Relaxed structures from a DFT study of these cases:
- a Si dangling bond (backed by two N and one O) with added OH near the interface of Si4O5N2 on Si(001)
- a Si dangling bond (backed by two N and one O) near the interface of Si4O5N2 on Si(001)

They can include metastable forms and reference structures, such as a clean host or a free molecule. Learned potentials proposed many of the starting structures, and made any amorphous part.

A periodic cell (H6N22O55Si154), relaxed in r2SCAN:
237
Lattice="11.5491 0 0 0 11.5491 0 -0.5436 -0.5228 28.8671" pbc="T T T"
O 10.924 7.298 0.169
O 0.401 11.35 0.299
O 3.309 11.322 0.321
Si 10.307 11.419 0.501
Si 2.199 3.558 0.65
Si 9.305 3.843 0.566
O 5.154 6.024 0.588
Si 4.951 11.254 0.626
Si 4.576 7.535 0.65
Si 5.199 3.284 0.825
Si 9.48 7.448 1.013
Si 2.276 7.587 1.012
Si 1.851 11.35 1.119
Si 9.565 1.79 1.81
O 5.564 8.073 1.83
Si 5.475 5.237 2.034
Si 1.796 5.524 2.018
Si 9.556 9.581 1.962
Si 5.489 1.458 2.133
Si 1.841 1.827 2.229
Si 9.384 5.512 2.229
Si 5.54 9.662 2.284
Si 1.821 9.421 2.376
Si 7.587 1.72 3.261
Si 11.357 1.858 3.409
Si 7.393 5.603 3.415
Si 11.408 5.556 3.427
Si 7.62 9.651 3.39
Si 3.652 5.559 3.502
Si 11.342 9.454 3.513
Si 3.7 1.723 3.628
Si 3.693 9.562 3.735
Si 7.498 3.648 4.733
Si 7.5 7.607 4.704
Si 7.584 -0.067 4.817
Si 11.357 7.496 4.811
Si 11.365 11.447 4.781
Si 3.701 3.685 4.912
Si 11.381 3.701 4.858
Si 3.7 7.51 4.871
Si 3.644 11.444 5.047
Si 9.408 7.53 6.135
Si 9.479 -0.108 6.191
Si 1.748 3.681 6.234
Si 5.644 3.67 6.214
Si 9.416 3.699 6.161
Si 1.737 7.531 6.184
Si 5.641 7.553 6.183
Si 1.67 11.432 6.249
Si 5.658 11.425 6.219
Si 9.419 5.627 7.54
Si 1.709 9.473 7.531
Si 5.617 9.48 7.55
Si 9.444 9.477 7.508
Si 1.726 1.778 7.607
Si 5.625 1.765 7.592
Si 9.455 1.791 7.569
Si 1.745 5.626 7.575
Si 5.648 5.624 7.552
Si 3.678 1.752 8.919
Si 7.536 1.758 8.941
Si 3.696 5.631 8.915
Si 7.533 5.628 8.949
Si 11.355 5.629 8.924
Si 3.648 9.495 8.868
Si 7.538 9.488 8.907
Si 11.358 9.484 8.9
Si 11.368 1.777 8.952
Si -0.173 -0.161 10.306
Si 3.657 -0.168 10.282
Si 7.523 -0.16 10.318
Si -0.172 3.691 10.29
Si 3.681 3.674 10.26
Si 7.521 3.679 10.276
Si -0.173 7.586 10.269
Si 3.659 7.596 10.252
Si 7.531 7.582 10.278
Si 9.441 3.637 11.611
Si 1.768 3.656 11.64
Si 5.594 3.682 11.627
Si 9.464 7.606 11.625
Si 5.581 7.66 11.607
Si 1.761 -0.171 11.686
Si 5.562 -0.159 11.659
Si 9.459 -0.154 11.676
Si 1.746 7.56 11.654
Si 9.491 5.608 12.828
Si 5.534 5.693 12.842
Si 5.559 1.757 13.018
Si 1.754 5.588 12.964
Si 1.74 1.751 13.066
Si 9.442 1.757 13.056
Si 1.799 9.463 13.08
Si 5.61 9.525 13.106
Si 9.451 9.498 13.068
Si 7.524 5.762 14.016
Si -0.216 5.44 14.252
Si 3.693 5.675 14.31
Si 7.477 1.723 14.381
Si 3.669 1.808 14.441
Si -0.157 9.418 14.402
Si -0.192 1.702 14.451
Si 3.709 9.46 14.527
Si 7.555 9.632 14.501
Si 7.329 3.859 15.28
Si -0.134 7.364 15.536
Si 7.538 7.545 15.541
Si 3.606 3.807 15.747
Si -0.201 -0.247 15.825
Si 3.727 -0.104 15.826
Si -0.269 3.614 15.838
Si 3.731 7.477 15.874
Si 7.609 -0.016 16.06
Si 9.062 3.864 16.75
Si 5.619 4.444 16.79
Si 9.47 7.091 16.778
Si 5.8 6.796 16.899
Si 1.68 6.883 16.932
Si 1.736 0.173 17.031
H 1.719 1.672 17.038
Si 1.698 4.375 17.067
Si 5.57 -0.043 17.326
N 9.278 5.434 17.413
Si 9.654 -0.052 17.494
O 8.299 2.761 17.779
O 1.362 7.847 18.233
O 5.36 10.118 18.242
O 6.04 3.96 18.338
N 5.639 1.351 18.434
O 6.435 6.991 18.395
N 9.739 7.644 18.422
O 10.228 1.107 18.541
O 9.398 10.239 18.493
Si 6.896 2.604 18.607
O 1.972 3.712 18.553
Si 9.678 6.013 18.951
Si 1.828 -0.048 19.367
Si 9.335 8.93 19.446
O 11.115 5.455 19.46
N 3.544 -0.094 19.626
O 3.397 8.682 19.577
Si 4.413 9.949 19.578
Si 1.791 8.381 19.692
Si 4.528 1.33 19.797
Si 7.096 7.027 19.866
Si 10.852 1.328 20.043
N 1.03 1.494 19.957
Si 1.91 3.044 20.034
O 7.403 2.314 20.108
N 8.465 5.92 20.131
N 7.756 8.63 20.07
N 1.16 9.996 20.056
N 3.471 2.532 20.578
O 1.337 7.111 20.686
O 7.545 -0.308 20.818
Si 0.43 5.708 20.817
O 5.828 6.654 20.779
O 10.337 9.036 20.776
O 10.587 0.006 20.927
O 10.132 2.515 20.893
O 5.382 9.731 20.856
O 1.309 4.301 20.974
Si 6.989 9.744 21.097
Si 7.041 1.185 21.237
Si -0.127 10.199 21.186
N 5.36 1.17 21.348
Si 9.001 5.652 21.733
H 5.661 6.802 21.716
N 10.736 5.873 22.032
H 2.892 0.534 22.097
Si 3.873 1.622 22.079
O 8.61 4.167 22.243
Si 9.242 2.682 22.264
O 7.99 1.657 22.459
O 8.101 6.721 22.564
O 7.308 9.302 22.644
O 0.527 10.375 22.674
O 5.675 7.427 23.386
Si 7.274 7.85 23.354
O 10.174 2.454 23.557
O 3.949 2.055 23.652
H 1.241 4.721 23.737
Si 10.957 6.167 23.718
O 10.798 7.752 24.072
Si 1.008 10.898 24.159
H 7.089 4.384 24.345
N 0.86 5.467 24.305
O 3.245 8.097 24.333
O 2.518 -0.064 24.37
O 9.649 5.541 24.469
O 0.06 0.566 24.628
Si 4.718 7.518 24.704
Si 3.585 1.043 24.917
Si 10.49 1.681 24.936
N 7.857 7.761 24.951
N 0.884 9.489 25.122
N 7.115 4.961 25.174
Si 8.394 6.087 25.337
Si 10.91 8.762 25.344
O 4.92 0.273 25.421
O 4.608 6.03 25.374
O 9.797 9.927 25.433
Si 2.203 8.509 25.536
O 9.211 0.935 25.599
N 5.39 8.623 25.83
O 11.003 2.8 25.972
Si 1.352 5.554 25.96
N 7.28 10.56 26.033
O 3.035 1.953 26.138
Si 7.07 8.841 26.061
Si 5.739 5.147 26.174
O 1.817 7.083 26.206
Si 8.908 11.029 26.243
O 2.482 4.474 26.387
O 2.966 9.388 26.645
Si 5.935 -0.073 26.657
O 10.884 7.921 26.721
N 5.101 3.677 26.795
Si 3.405 3.291 27.013
N 0.012 5.263 27.01
N 8.876 6.157 26.96
Si 4.455 9.109 27.176
O 6.494 1.305 27.302
Si -0.39 3.623 27.347
O 6.298 6.042 27.42
Si 10.468 6.518 27.433
O 7.457 8.386 27.577
O 9.234 11.023 27.835
Si 6.083 2.758 27.931
N 5.104 10.544 27.883
Si 7.631 6.797 27.964
O 0.73 2.833 28.192
O 4.37 7.891 28.217
O 9.897 3.6 28.322
O 7.438 3.454 28.475
H 1.218 7.309 28.522
N 3.194 2.991 28.728

A periodic cell (H6N22O55Si154), relaxed in r2SCAN:
237
Lattice="11.5491 0 0 0 11.5491 0 -0.5436 -0.5228 28.8671" pbc="T T T"
O 10.911 7.3 0.165
O 3.306 11.334 0.334
O 0.397 11.358 0.302
Si 10.302 11.425 0.498
Si 9.297 3.849 0.567
O 5.144 6.031 0.594
Si 4.948 11.264 0.637
Si 2.192 3.563 0.654
Si 4.568 7.542 0.663
Si 5.191 3.287 0.826
Si 9.468 7.455 1.007
Si 2.268 7.593 1.018
Si 1.845 11.358 1.125
Si 9.561 1.796 1.81
O 5.55 8.075 1.85
Si 5.469 5.24 2.036
Si 1.791 5.53 2.022
Si 9.553 9.587 1.96
Si 5.485 1.467 2.142
Si 1.836 1.834 2.234
Si 9.38 5.521 2.227
Si 5.535 9.669 2.291
Si 1.817 9.428 2.38
Si 7.585 1.727 3.264
Si 11.351 1.865 3.411
Si 7.39 5.608 3.414
Si 11.402 5.563 3.428
Si 7.618 9.657 3.39
Si 3.648 5.565 3.505
Si 11.337 9.461 3.513
Si 3.695 1.731 3.633
Si 3.688 9.572 3.74
Si 7.497 3.655 4.733
Si 7.499 7.613 4.702
Si 7.583 -0.061 4.817
Si 11.354 7.503 4.811
Si 11.362 11.453 4.782
Si 3.698 3.693 4.915
Si 11.377 3.708 4.859
Si 3.698 7.518 4.872
Si 3.641 11.453 5.051
Si 9.407 7.536 6.134
Si 9.477 -0.101 6.191
Si 1.745 3.688 6.235
Si 5.644 3.677 6.214
Si 9.414 3.705 6.162
Si 1.735 7.538 6.184
Si 5.641 7.56 6.181
Si 5.658 11.431 6.219
Si 1.667 -0.109 6.251
Si 5.65 5.631 7.55
Si 9.419 5.634 7.539
Si 1.709 9.479 7.531
Si 5.619 9.486 7.548
Si 9.445 9.483 7.506
Si 1.726 1.785 7.608
Si 5.627 1.771 7.591
Si 9.455 1.798 7.568
Si 1.745 5.633 7.575
Si 3.68 1.758 8.916
Si 7.538 1.765 8.94
Si 3.699 5.638 8.912
Si 7.534 5.635 8.947
Si 11.355 5.637 8.922
Si 3.649 9.501 8.866
Si 7.539 9.495 8.906
Si 11.358 9.49 8.899
Si 11.367 1.784 8.952
Si 3.662 7.602 10.249
Si -0.171 -0.155 10.304
Si 3.661 -0.162 10.279
Si 7.527 -0.154 10.316
Si -0.171 3.699 10.287
Si 3.686 3.682 10.255
Si 7.524 3.687 10.273
Si -0.171 7.593 10.267
Si 7.534 7.588 10.277
Si 9.443 3.646 11.61
Si 1.773 3.664 11.631
Si 5.599 3.689 11.624
Si 1.749 7.566 11.65
Si 9.467 7.613 11.623
Si 5.585 7.666 11.604
Si 1.765 -0.164 11.681
Si 5.567 -0.153 11.657
Si 9.461 -0.148 11.675
Si 9.493 5.616 12.829
Si 5.54 5.7 12.84
Si 5.565 1.764 13.014
Si 1.758 5.593 12.956
Si 1.748 1.761 13.055
Si 9.447 1.765 13.052
Si 1.804 9.47 13.074
Si 5.617 9.531 13.104
Si 9.455 9.503 13.067
Si 7.527 5.771 14.02
Si -0.209 5.444 14.247
Si 3.696 5.678 14.302
Si -0.181 1.715 14.439
Si 7.484 1.729 14.378
Si 3.675 1.818 14.433
Si -0.149 9.426 14.397
Si 3.713 9.469 14.519
Si 7.562 9.636 14.502
Si 7.336 3.864 15.278
Si -0.121 7.37 15.527
Si 7.547 7.551 15.552
Si 3.613 3.814 15.744
Si -0.185 -0.231 15.809
Si 3.733 -0.095 15.814
Si -0.261 3.619 15.835
Si 3.734 7.482 15.86
Si 7.621 -0.01 16.056
Si 9.07 3.865 16.747
Si 5.628 4.45 16.789
Si 9.489 7.088 16.77
Si 5.794 6.806 16.895
Si 1.69 6.886 16.927
Si 1.746 0.179 17.026
H 1.73 1.678 17.042
Si 1.706 4.377 17.066
Si 5.577 -0.035 17.31
N 9.289 5.434 17.413
Si 9.679 -0.035 17.478
O 8.303 2.764 17.776
O 1.382 7.854 18.23
O 5.354 10.115 18.21
O 6.046 3.963 18.338
N 5.646 1.351 18.429
O 6.349 7.019 18.427
N 9.772 7.641 18.41
O 10.242 1.122 18.533
O 9.466 10.241 18.465
Si 6.901 2.605 18.605
O 1.985 3.715 18.553
Si 9.705 6.013 18.947
Si 1.84 -0.05 19.363
Si 9.381 8.94 19.423
O 11.135 5.449 19.461
N 3.555 -0.101 19.618
O 3.422 8.657 19.592
Si 4.424 9.947 19.555
Si 1.802 8.377 19.693
Si 4.539 1.325 19.796
Si 7.149 7.054 19.832
Si 10.865 1.327 20.038
N 1.043 1.49 19.953
Si 1.923 3.041 20.032
N 7.795 8.656 20.014
O 7.406 2.312 20.105
N 8.485 5.934 20.122
N 1.185 9.992 20.058
N 3.483 2.526 20.575
O 1.359 7.101 20.683
O 7.555 -0.31 20.809
Si 0.441 5.701 20.825
H 5.149 7.04 20.842
O 10.368 9.029 20.763
O 5.407 9.701 20.814
O 10.603 -0.002 20.912
O 10.145 2.508 20.892
O 1.325 4.296 20.976
O 6.039 6.696 20.953
Si 7.015 9.733 21.075
Si 7.05 1.179 21.235
Si -0.106 10.197 21.186
N 5.369 1.157 21.346
Si 9.005 5.655 21.735
N 10.745 5.87 22.033
H 2.902 0.524 22.092
Si 3.882 1.614 22.079
O 8.617 4.162 22.22
Si 9.25 2.68 22.261
O 8.001 1.651 22.453
O 8.136 6.709 22.593
O 7.308 9.267 22.608
O 0.538 10.374 22.675
Si 7.215 7.811 23.322
O 5.625 7.452 23.416
O 3.95 2.051 23.649
O 10.175 2.462 23.559
Si 10.953 6.171 23.724
H 1.232 4.718 23.755
O 10.798 7.758 24.07
Si 1.004 10.9 24.167
H 7.05 4.409 24.335
N 0.859 5.476 24.313
O 2.513 -0.059 24.374
O 3.219 8.111 24.36
O 9.649 5.542 24.478
O 0.052 0.569 24.621
Si 4.695 7.532 24.727
Si 3.58 1.048 24.921
Si 10.485 1.684 24.938
N 7.826 7.761 24.931
N 0.869 9.5 25.137
N 7.098 4.97 25.175
Si 8.378 6.1 25.324
Si 10.896 8.767 25.343
O 4.911 0.28 25.43
O 4.583 6.045 25.406
O 9.782 9.93 25.428
O 9.206 0.939 25.597
Si 2.185 8.52 25.564
N 5.37 8.64 25.851
O 11.005 2.799 25.974
Si 1.343 5.561 25.97
Si 7.054 8.844 26.047
N 7.269 10.567 26.031
O 3.026 1.964 26.135
Si 5.726 5.16 26.181
O 1.799 7.09 26.228
Si 8.897 11.032 26.24
O 2.47 4.48 26.399
Si 5.93 -0.067 26.662
O 10.869 7.925 26.72
O 2.946 9.396 26.678
N 5.092 3.684 26.8
Si 3.398 3.298 27.016
N -0.001 5.266 27.013
N 8.861 6.163 26.951
Si 4.444 9.124 27.195
O 6.493 1.313 27.304
Si -0.399 3.625 27.348
O 6.288 6.046 27.432
Si 10.451 6.52 27.427
O 7.455 8.395 27.564
O 9.23 11.028 27.832
Si 6.075 2.764 27.931
N 5.096 10.561 27.895
Si 7.622 6.808 27.956
O 0.716 2.839 28.202
O 4.369 7.909 28.241
O 9.881 3.597 28.314
O 7.424 3.462 28.487
H 1.207 7.316 28.53
N 3.185 2.993 28.731

A periodic cell (H6N22O55Si154), relaxed in HSE06:
237
Lattice="11.5491 0 0 0 11.5491 0 -0.5436 -0.5228 28.8671" pbc="T T T"
O 10.918 7.282 0.161
O 0.394 11.352 0.327
O 3.303 11.321 0.353
Si 10.302 11.417 0.52
Si 9.302 3.83 0.572
O 5.148 6.032 0.616
Si 4.943 11.254 0.644
Si 2.195 3.562 0.662
Si 4.57 7.539 0.688
Si 5.18 3.289 0.831
Si 9.479 7.444 1.002
Si 2.272 7.582 1.045
Si 1.844 11.351 1.141
Si 9.567 1.787 1.829
O 5.55 8.072 1.873
Si 1.799 5.519 2.044
Si 9.559 9.574 1.971
Si 5.482 1.464 2.143
Si 5.467 5.236 2.051
Si 1.843 1.831 2.243
Si 9.385 5.511 2.227
Si 5.535 9.665 2.305
Si 1.817 9.422 2.397
Si 7.585 1.719 3.268
Si 11.358 1.859 3.422
Si 7.396 5.598 3.421
Si 11.404 5.554 3.437
Si 7.622 9.648 3.397
Si 3.651 5.56 3.522
Si 11.338 9.452 3.528
Si 3.7 1.725 3.642
Si 3.689 9.568 3.753
Si 7.5 3.646 4.739
Si 7.503 7.605 4.707
Si 7.586 -0.068 4.822
Si 11.357 7.493 4.819
Si 11.365 11.448 4.789
Si 3.704 3.685 4.926
Si 11.38 3.701 4.869
Si 3.701 7.513 4.883
Si 3.644 11.449 5.061
Si 9.409 7.528 6.14
Si 9.48 -0.107 6.195
Si 1.749 3.682 6.241
Si 5.65 3.67 6.221
Si 9.416 3.698 6.167
Si 1.737 7.531 6.191
Si 5.646 7.553 6.187
Si 5.663 11.424 6.224
Si 1.668 11.434 6.257
Si 9.422 5.627 7.542
Si 1.712 9.473 7.534
Si 9.448 9.477 7.508
Si 1.728 1.779 7.612
Si 5.632 1.764 7.595
Si 9.458 1.791 7.572
Si 1.749 5.627 7.58
Si 5.653 5.625 7.554
Si 5.623 9.48 7.552
Si 3.684 1.751 8.918
Si 7.542 1.757 8.943
Si 3.703 5.632 8.914
Si 7.538 5.629 8.949
Si 11.358 5.631 8.924
Si 3.653 9.495 8.867
Si 7.544 9.489 8.908
Si 11.361 9.485 8.899
Si 11.37 1.778 8.954
Si 3.665 7.597 10.249
Si -0.168 -0.161 10.305
Si 3.664 -0.169 10.279
Si 7.531 -0.161 10.318
Si -0.167 3.694 10.287
Si 3.69 3.675 10.254
Si 7.528 3.68 10.272
Si -0.168 7.588 10.266
Si 7.538 7.583 10.277
Si 9.447 3.64 11.607
Si 1.777 3.659 11.628
Si 5.603 3.681 11.619
Si 1.752 7.562 11.647
Si 9.471 7.61 11.621
Si 5.588 7.662 11.601
Si 1.768 -0.17 11.68
Si 5.571 -0.16 11.655
Si 9.465 -0.154 11.675
Si 9.499 5.612 12.823
Si 5.543 5.692 12.829
Si 5.569 1.758 13.009
Si 9.451 1.761 13.048
Si 1.762 5.589 12.951
Si 1.751 1.757 13.05
Si 1.806 9.464 13.072
Si 5.621 9.524 13.102
Si 9.458 9.498 13.066
Si 7.529 5.766 14.006
Si -0.203 5.442 14.241
Si 3.703 5.67 14.291
Si -0.178 1.713 14.433
Si 7.488 1.722 14.371
Si 3.678 1.813 14.426
Si -0.147 9.421 14.395
Si 3.716 9.46 14.514
Si 7.564 9.631 14.499
Si 7.342 3.862 15.266
Si -0.117 7.363 15.525
Si 7.553 7.539 15.538
Si 3.617 3.809 15.731
Si -0.185 -0.231 15.801
Si 3.732 -0.1 15.805
Si -0.258 3.619 15.825
Si 3.745 7.47 15.847
Si 7.619 -0.013 16.05
Si 9.071 3.862 16.739
Si 5.632 4.444 16.772
Si 9.489 7.074 16.762
Si 5.805 6.796 16.885
Si 1.702 6.875 16.913
Si 1.746 0.189 17.013
H 1.731 1.689 17.009
Si 1.712 4.371 17.053
Si 5.57 -0.035 17.304
N 9.295 5.426 17.413
Si 9.679 -0.037 17.471
O 8.297 2.754 17.753
O 1.411 7.838 18.221
O 5.348 10.121 18.203
O 6.045 3.951 18.317
N 5.639 1.35 18.416
O 6.367 7.015 18.413
N 9.758 7.638 18.397
O 9.463 10.234 18.445
O 10.24 1.112 18.532
O 1.984 3.713 18.54
Si 6.899 2.596 18.587
Si 9.703 6.016 18.945
Si 1.842 -0.046 19.349
Si 9.381 8.941 19.41
O 11.131 5.461 19.463
N 3.555 -0.096 19.607
O 3.431 8.662 19.592
Si 4.425 9.955 19.551
Si 1.815 8.374 19.682
Si 4.537 1.328 19.785
Si 7.157 7.059 19.823
N 1.045 1.492 19.938
Si 10.87 1.318 20.033
Si 1.922 3.043 20.02
N 7.798 8.662 20.011
N 1.195 9.99 20.04
O 7.408 2.299 20.083
N 8.49 5.943 20.125
N 3.479 2.523 20.566
O 1.365 7.104 20.674
O 10.38 9.029 20.738
O 7.555 -0.312 20.826
Si 0.444 5.709 20.82
H 5.148 7.041 20.807
O 5.411 9.713 20.804
O 10.622 -0.013 20.904
O 10.15 2.485 20.902
O 6.037 6.71 20.937
O 1.325 4.301 20.96
Si 7.014 9.732 21.075
Si 7.046 1.182 21.223
Si -0.091 10.187 21.171
N 5.367 1.165 21.328
Si 9.013 5.658 21.735
N 10.752 5.882 22.033
H 2.906 0.515 22.08
Si 3.881 1.609 22.067
O 8.642 4.16 22.208
Si 9.251 2.672 22.262
O 7.985 1.665 22.443
O 8.129 6.699 22.595
O 7.297 9.252 22.603
O 0.551 10.357 22.662
Si 7.206 7.8 23.32
O 5.62 7.443 23.421
O 3.958 2.035 23.639
O 10.154 2.439 23.571
H 1.25 4.741 23.736
Si 10.952 6.17 23.726
O 10.795 7.752 24.083
Si 1.006 10.885 24.156
H 7.056 4.396 24.346
N 0.852 5.467 24.314
O 2.506 -0.055 24.365
O 3.222 8.092 24.37
O 9.644 5.542 24.469
O 0.04 0.543 24.605
Si 4.699 7.519 24.736
Si 3.583 1.04 24.913
Si 10.482 1.659 24.943
N 7.815 7.754 24.929
N 0.876 9.487 25.131
N 7.104 4.963 25.179
Si 8.377 6.1 25.318
O 4.904 0.26 25.43
O 4.598 6.035 25.415
Si 10.903 8.756 25.357
O 9.782 9.908 25.465
O 9.211 0.913 25.614
Si 2.186 8.5 25.567
N 5.366 8.629 25.862
O 11.011 2.765 25.983
Si 1.34 5.545 25.968
N 7.265 10.556 26.047
O 3.043 1.963 26.126
Si 7.05 8.834 26.051
Si 5.738 5.151 26.189
O 1.798 7.071 26.228
Si 8.895 11.014 26.266
O 2.469 4.467 26.393
Si 5.918 -0.083 26.666
O 10.892 7.907 26.726
O 2.943 9.369 26.687
N 5.097 3.68 26.809
N 8.87 6.166 26.942
Si 3.403 3.294 27.015
N -0.005 5.244 27.006
Si 4.439 9.108 27.207
O 6.466 1.3 27.308
Si -0.404 3.606 27.349
O 6.303 6.03 27.442
Si 10.459 6.506 27.425
O 7.455 8.383 27.564
Si 6.067 2.751 27.94
N 5.086 10.548 27.901
O 9.223 11.018 27.858
Si 7.635 6.801 27.952
O 0.705 2.839 28.225
O 9.868 3.578 28.303
O 4.367 7.907 28.267
O 7.419 3.424 28.511
H 1.216 7.288 28.552
N 3.182 2.994 28.729
